Relaxed structures from a DFT study of the gas-phase ligand exchange SiF4 + Al(C2H5)3 → SiF3CH2CH3 + Al(C2H5)2F

They can include metastable forms and fragments. Learned potentials proposed many of the starting structures.

A free molecule (2 C, 3 F, 5 H and 1 Si atoms, singlet), relaxed in ωB97X-D3(BJ):
11
pbc="F F F"
C 1.105 0.887 -0.158
H 1.35 0.583 -1.187
H 2.049 1.136 0.35
H 0.505 1.808 -0.218
C 0.35 -0.224 0.589
H 0.965 -1.136 0.665
H 0.126 0.081 1.625
Si -1.233 -0.678 -0.219
F -1.003 -1.212 -1.695
F -2.004 -1.813 0.575
F -2.21 0.567 -0.328

The products' complex (1 Al, 6 C, 4 F, 15 H and 1 Si atoms, singlet), relaxed in ωB97X-D3(BJ):
27
pbc="F F F"
F -1.226 -0.313 -1.451
Si 1.694 -0.548 -1.303
F 1.491 0.292 -2.619
F 0.937 0.279 -0.109
F 3.214 -0.402 -0.882
Al -1.112 0.585 -0.019
C 1.173 -2.296 -1.366
H 0.123 -2.32 -1.693
H 1.769 -2.78 -2.16
C 1.364 -3.017 -0.022
H 2.415 -2.996 0.305
H 0.757 -2.554 0.771
H 1.058 -4.071 -0.099
C -1.184 2.522 -0.215
H -2.246 2.833 -0.199
H -0.74 2.992 0.682
C -0.506 3.059 -1.486
H -0.598 4.153 -1.586
H 0.572 2.825 -1.502
H -0.937 2.608 -2.395
C -1.516 -0.38 1.63
H -2.61 -0.365 1.793
H -1.261 -1.449 1.518
C -0.803 0.212 2.858
H -1.05 -0.319 3.793
H 0.294 0.178 2.749
H -1.072 1.271 3.009
